Relaxed structures: Pm-3m FeNi3(110) on F-43m AlAs(110)

4 cells of FeNi3(110) on 3 of AlAs(110), with [001] along [1-1-2]; the film is strained by −1.0% and −1.0% in the plane and +1.1% along its normal. The learned potential PET-MAD placed the film on the substrate, for up to three pairs of terminations. DFT then relaxed up to 6 Å on each side of the interface, with the rest of the substrate held and the rest of the film rigid, and the same atoms of each slab alone.

The interface (27 Al, 27 As, 20 Fe and 60 Ni atoms), relaxed in r2SCAN+rVV10:
134
Lattice="4.0073 5.6672 0 -8.0146 5.6672 0 0 0 43.2" pbc="T T F"
As -2.008 4.08 7.029
As 2 4.08 7.029
As -2.008 9.747 7.029
Al -4.011 5.238 7.708
Al -0.003 5.238 7.708
Al -4.011 10.905 7.708
Al -2.003 2.849 9.15
Al 2.004 2.848 9.15
Al -2.003 8.516 9.15
As -0.001 1.425 9.264
As -4.008 7.093 9.264
As -0.001 7.093 9.264
As -2.003 4.222 11.227
As 2.005 4.222 11.227
As -2.003 9.889 11.227
Al -4.006 5.652 11.267
Al 0.001 5.652 11.267
Al -4.006 11.32 11.267
As 0 1.417 13.25
Al -2.004 2.834 13.25
Al 2.004 2.834 13.25
As -4.007 7.084 13.25
As 0 7.084 13.25
Al -2.004 8.501 13.25
Al 0 0 15.253
As -6.011 4.25 15.253
As -2.004 4.25 15.253
As 2.004 4.25 15.253
Al -4.007 5.667 15.253
Al 0 5.667 15.253
As 0 1.417 17.257
Al -2.004 2.834 17.257
Al 2.004 2.834 17.257
As -4.007 7.084 17.257
As 0 7.084 17.257
Al -2.004 8.501 17.257
As -6 4.255 19.241
Al -4.011 5.66 19.249
Al -4.053 11.237 19.179
As 1.924 4.221 19.278
As -1.962 4.327 19.251
Al 0.033 5.757 19.327
Al -1.994 2.717 21.05
As -4.008 7.148 21.148
Al -6.138 8.294 21.143
As -0.115 1.19 21.208
Al -2.02 8.589 21.288
As -0.015 7.139 21.392
Al 3.641 5.693 23.477
As -2.318 9.818 23.456
As 1.642 2.928 23.598
Al -4.273 6.952 23.578
As -2.161 5.434 23.746
Al 1.238 7.172 23.667
Ni -6.343 6.338 24.759
Ni -4.323 9.167 24.758
Fe -0.371 2.135 24.89
Ni -2.335 3.471 24.923
Fe -4.393 4.778 24.886
Fe 1.625 4.934 24.911
Fe -2.259 7.786 24.902
Ni -0.397 6.257 25.04
Ni 3.666 5.63 26.121
Ni -4.346 7.031 26.142
Ni 1.677 2.777 26.175
Ni -0.347 4.186 26.21
Ni -2.399 5.6 26.207
Ni 1.66 7.021 26.163
Ni -0.321 8.426 26.193
Ni -2.362 9.871 26.187
Ni -0.344 2.062 27.408
Fe -2.351 3.485 27.412
Ni -4.374 4.904 27.413
Ni 1.664 4.903 27.409
Fe -6.356 6.324 27.372
Fe -0.353 6.311 27.445
Ni -2.356 7.739 27.409
Fe -4.359 9.159 27.376
Ni 1.655 2.777 28.655
Ni -0.349 4.189 28.675
Ni -2.363 5.612 28.676
Ni 3.659 5.612 28.653
Ni -4.36 7.03 28.652
Ni 1.658 7.027 28.669
Ni -0.354 8.45 28.672
Ni -2.361 9.864 28.657
Fe -0.351 2.068 29.903
Ni -2.357 3.487 29.907
Fe -4.365 4.906 29.903
Fe 1.653 4.904 29.903
Ni -6.364 6.323 29.893
Ni -0.353 6.321 29.913
Fe -2.359 7.74 29.901
Ni -4.361 9.155 29.894
Ni 1.65 2.779 31.148
Ni -0.353 4.196 31.148
Ni -2.357 5.613 31.148
Ni 3.654 5.613 31.148
Ni -4.361 7.03 31.148
Ni 1.65 7.03 31.148
Ni -0.354 8.447 31.148
Ni -2.357 9.863 31.148
Ni -0.354 2.071 32.401
Fe -2.357 3.488 32.401
Ni -4.361 4.904 32.401
Ni 1.65 4.904 32.401
Fe -6.365 6.321 32.401
Fe -0.354 6.321 32.401
Ni -2.357 7.738 32.401
Fe -4.361 9.155 32.401
Ni 1.65 2.779 33.653
Ni -0.353 4.196 33.653
Ni -2.357 5.613 33.653
Ni 3.654 5.613 33.653
Ni -4.361 7.03 33.653
Ni 1.65 7.03 33.653
Ni -0.354 8.447 33.653
Ni -2.357 9.863 33.653
Fe -0.354 2.071 34.905
Ni -2.357 3.488 34.905
Fe -4.361 4.904 34.905
Fe 1.65 4.904 34.905
Ni -6.365 6.321 34.905
Ni -0.354 6.321 34.905
Fe -2.357 7.738 34.905
Ni -4.361 9.155 34.905
Ni 1.65 2.779 36.158
Ni -0.353 4.196 36.158
Ni -2.357 5.613 36.158
Ni 3.654 5.613 36.158
Ni -4.361 7.03 36.158
Ni 1.65 7.03 36.158
Ni -0.354 8.447 36.158
Ni -2.357 9.863 36.158

The strained slab of Pm-3m FeNi3(110) alone (20 Fe and 60 Ni atoms), relaxed in r2SCAN+rVV10:
80
Lattice="4.0073 5.6672 0 -8.0146 5.6672 0 0 0 25.6" pbc="T T F"
Fe -0.356 2.072 7.28
Ni -2.36 3.489 7.298
Fe -4.363 4.906 7.28
Fe 1.648 4.906 7.28
Ni -6.367 6.323 7.298
Ni -0.356 6.323 7.298
Fe -2.359 7.74 7.28
Ni -4.363 9.156 7.298
Ni 1.644 2.783 8.396
Ni -0.352 4.195 8.397
Ni -2.363 5.617 8.396
Ni 3.648 5.617 8.396
Ni -4.359 7.029 8.397
Ni 1.651 7.029 8.397
Ni -0.359 8.451 8.396
Ni -2.356 9.862 8.397
Ni -0.356 2.072 9.681
Fe -2.36 3.489 9.684
Ni -4.363 4.906 9.681
Ni 1.648 4.906 9.681
Fe -6.367 6.323 9.684
Fe -0.356 6.323 9.684
Ni -2.36 7.74 9.681
Fe -4.363 9.156 9.684
Ni 1.647 2.781 10.935
Ni -0.355 4.197 10.935
Ni -2.36 5.615 10.935
Ni 3.651 5.615 10.935
Ni -4.362 7.031 10.935
Ni 1.648 7.031 10.935
Ni -0.357 8.449 10.935
Ni -2.359 9.864 10.935
Fe -0.356 2.072 12.183
Ni -2.36 3.489 12.181
Fe -4.363 4.906 12.183
Fe 1.648 4.906 12.183
Ni -6.367 6.323 12.181
Ni -0.356 6.323 12.181
Fe -2.36 7.74 12.183
Ni -4.363 9.156 12.181
Ni 1.647 2.781 13.426
Ni -0.356 4.198 13.426
Ni -2.36 5.615 13.426
Ni 3.651 5.615 13.426
Ni -4.363 7.031 13.426
Ni 1.648 7.031 13.426
Ni -0.356 8.448 13.426
Ni -2.36 9.865 13.426
Ni -0.356 2.073 14.678
Fe -2.36 3.489 14.678
Ni -4.363 4.906 14.678
Ni 1.648 4.906 14.678
Fe -6.367 6.323 14.678
Fe -0.356 6.323 14.678
Ni -2.36 7.74 14.678
Fe -4.363 9.157 14.678
Ni 1.647 2.781 15.931
Ni -0.356 4.198 15.931
Ni -2.36 5.615 15.931
Ni 3.651 5.615 15.931
Ni -4.363 7.031 15.931
Ni 1.648 7.031 15.931
Ni -0.356 8.448 15.931
Ni -2.36 9.865 15.931
Fe -0.356 2.073 17.183
Ni -2.36 3.489 17.183
Fe -4.363 4.906 17.183
Fe 1.648 4.906 17.183
Ni -6.367 6.323 17.183
Ni -0.356 6.323 17.183
Fe -2.36 7.74 17.183
Ni -4.363 9.157 17.183
Ni 1.647 2.781 18.436
Ni -0.356 4.198 18.436
Ni -2.36 5.615 18.436
Ni 3.651 5.615 18.436
Ni -4.363 7.031 18.436
Ni 1.648 7.031 18.436
Ni -0.356 8.448 18.436
Ni -2.36 9.865 18.436

The interface (27 Al, 27 As, 20 Fe and 60 Ni atoms), relaxed in r2SCAN+rVV10:
134
Lattice="4.0073 5.6672 0 -8.0146 5.6672 0 0 0 43.2" pbc="T T F"
As -2.008 4.08 7.043
As 2 4.08 7.043
As -2.008 9.747 7.043
Al -4.011 5.238 7.722
Al -0.003 5.238 7.722
Al -4.011 10.905 7.722
Al -2.003 2.849 9.164
Al 2.004 2.848 9.164
Al -2.003 8.516 9.164
As -0.001 1.425 9.278
As -4.008 7.093 9.278
As -0.001 7.093 9.278
As -2.003 4.222 11.241
As 2.005 4.222 11.241
As -2.003 9.889 11.241
Al -4.006 5.652 11.281
Al 0.001 5.652 11.281
Al -4.006 11.32 11.281
As 0 1.417 13.264
Al -2.004 2.834 13.264
Al 2.004 2.834 13.264
As -4.007 7.084 13.264
As 0 7.084 13.264
Al -2.004 8.501 13.264
Al 0 0 15.267
As -6.011 4.25 15.267
As -2.004 4.25 15.267
As 2.004 4.25 15.267
Al -4.007 5.667 15.267
Al 0 5.667 15.267
As 0 1.417 17.271
Al -2.004 2.834 17.271
Al 2.004 2.834 17.271
As -4.007 7.084 17.271
As 0 7.084 17.271
Al -2.004 8.501 17.271
As 1.998 4.317 19.177
Al -4.029 5.565 19.209
Al -8.007 5.664 19.245
As -1.959 4.295 19.27
Al 0.028 5.749 19.331
As -2.035 9.829 19.361
Al -6.001 8.402 20.984
As -0.08 1.557 21.121
As -4.086 6.917 21.203
Al -2.049 8.296 21.348
Al -2.063 3.073 21.399
As 0.111 7.09 21.42
Al 0.058 0.102 23.047
As 2.401 3.981 22.982
As -2.3 4.522 23.58
Al -4.532 6.245 23.55
Al 1.181 6.264 23.588
As -2.383 9.124 23.684
Ni -4.466 4.14 24.839
Ni -4.563 8.452 24.787
Ni -2.563 2.665 24.95
Ni -6.528 5.541 24.858
Ni -2.568 6.959 24.884
Ni -0.616 1.277 24.961
Ni 1.367 4.128 24.979
Ni -0.648 5.526 24.96
Fe -0.588 3.404 26.12
Fe -4.567 6.288 26.142
Ni -6.576 7.655 26.105
Ni -0.552 7.664 26.138
Ni -2.582 4.833 26.206
Fe 1.415 6.237 26.162
Fe -2.552 9.067 26.181
Ni -4.575 10.517 26.165
Ni -0.559 1.3 27.417
Ni -2.577 2.709 27.424
Ni -4.583 4.134 27.392
Ni 1.421 4.113 27.403
Ni -6.571 5.546 27.383
Ni -0.571 5.539 27.416
Ni -2.569 6.96 27.403
Ni -4.577 8.379 27.366
Ni -0.571 3.417 28.647
Fe -2.577 4.833 28.64
Ni -4.578 6.256 28.637
Fe -6.577 7.667 28.612
Fe -0.571 7.67 28.614
Ni -2.58 9.089 28.64
Fe -4.579 10.5 28.614
Ni 1.434 6.248 28.652
Ni -0.569 1.29 29.89
Ni -2.577 2.709 29.89
Ni -4.584 4.128 29.881
Ni 1.434 4.123 29.887
Ni -6.583 5.544 29.88
Ni -0.572 5.544 29.887
Ni -2.576 6.963 29.882
Ni -4.58 8.377 29.876
Fe -0.572 3.418 31.125
Ni -2.576 4.835 31.125
Fe -4.579 6.252 31.125
Fe 1.432 6.252 31.125
Ni -6.583 7.668 31.125
Ni -0.572 7.668 31.125
Fe -2.576 9.085 31.125
Ni -4.579 10.502 31.125
Ni -0.572 1.293 32.377
Ni -2.576 2.709 32.377
Ni -4.579 4.126 32.377
Ni 1.432 4.126 32.377
Ni -6.583 5.543 32.377
Ni -0.572 5.543 32.377
Ni -2.576 6.96 32.377
Ni -4.579 8.377 32.377
Ni -0.572 3.418 33.629
Fe -2.576 4.835 33.629
Ni -4.579 6.252 33.629
Ni 1.432 6.252 33.629
Fe -6.583 7.668 33.629
Fe -0.572 7.668 33.629
Ni -2.576 9.085 33.629
Fe -4.579 10.502 33.629
Ni -0.572 1.293 34.882
Ni -2.576 2.709 34.882
Ni -4.579 4.126 34.882
Ni 1.432 4.126 34.882
Ni -6.583 5.543 34.882
Ni -0.572 5.543 34.882
Ni -2.576 6.96 34.882
Ni -4.579 8.377 34.882
Fe -0.572 3.418 36.134
Ni -2.576 4.835 36.134
Fe -4.579 6.252 36.134
Fe 1.432 6.252 36.134
Ni -6.583 7.668 36.134
Ni -0.572 7.668 36.134
Fe -2.576 9.085 36.134
Ni -4.579 10.502 36.134

The strained slab of Pm-3m FeNi3(110) alone (20 Fe and 60 Ni atoms), relaxed in r2SCAN+rVV10:
80
Lattice="4.0073 5.6672 0 -8.0146 5.6672 0 0 0 25.6" pbc="T T F"
Ni -0.58 1.297 7.28
Ni -2.572 2.706 7.28
Ni -4.587 4.131 7.28
Ni 1.424 4.131 7.28
Ni -6.579 5.54 7.28
Ni -0.568 5.54 7.28
Ni -2.583 6.965 7.28
Ni -4.575 8.373 7.28
Fe -0.574 3.418 8.389
Ni -2.578 4.835 8.43
Fe -4.581 6.252 8.389
Fe 1.43 6.252 8.389
Ni -6.585 7.669 8.43
Ni -0.574 7.669 8.43
Fe -2.578 9.086 8.389
Ni -4.581 10.502 8.43
Ni -0.576 1.294 9.696
Ni -2.576 2.709 9.696
Ni -4.583 4.128 9.696
Ni 1.428 4.128 9.696
Ni -6.583 5.543 9.696
Ni -0.572 5.543 9.696
Ni -2.579 6.962 9.696
Ni -4.58 8.376 9.696
Ni -0.574 3.418 10.935
Fe -2.578 4.835 10.922
Ni -4.581 6.252 10.935
Ni 1.43 6.252 10.935
Fe -6.585 7.669 10.922
Fe -0.574 7.669 10.922
Ni -2.578 9.086 10.935
Fe -4.581 10.502 10.922
Ni -0.572 1.292 12.179
Ni -2.58 2.712 12.179
Ni -4.579 4.125 12.179
Ni 1.432 4.125 12.179
Ni -6.587 5.545 12.179
Ni -0.576 5.545 12.179
Ni -2.576 6.959 12.179
Ni -4.583 8.379 12.179
Fe -0.574 3.418 13.426
Ni -2.578 4.835 13.426
Fe -4.581 6.252 13.426
Fe 1.43 6.252 13.426
Ni -6.585 7.669 13.426
Ni -0.574 7.669 13.426
Fe -2.578 9.086 13.426
Ni -4.581 10.502 13.426
Ni -0.574 1.293 14.678
Ni -2.578 2.71 14.678
Ni -4.581 4.127 14.678
Ni 1.43 4.127 14.678
Ni -6.585 5.544 14.678
Ni -0.574 5.544 14.678
Ni -2.578 6.96 14.678
Ni -4.581 8.377 14.678
Ni -0.574 3.418 15.931
Fe -2.578 4.835 15.931
Ni -4.581 6.252 15.931
Ni 1.43 6.252 15.931
Fe -6.585 7.669 15.931
Fe -0.574 7.669 15.931
Ni -2.578 9.086 15.931
Fe -4.581 10.502 15.931
Ni -0.574 1.293 17.183
Ni -2.578 2.71 17.183
Ni -4.581 4.127 17.183
Ni 1.43 4.127 17.183
Ni -6.585 5.544 17.183
Ni -0.574 5.544 17.183
Ni -2.578 6.96 17.183
Ni -4.581 8.377 17.183
Fe -0.574 3.418 18.436
Ni -2.578 4.835 18.436
Fe -4.581 6.252 18.436
Fe 1.43 6.252 18.436
Ni -6.585 7.669 18.436
Ni -0.574 7.669 18.436
Fe -2.578 9.086 18.436
Ni -4.581 10.502 18.436
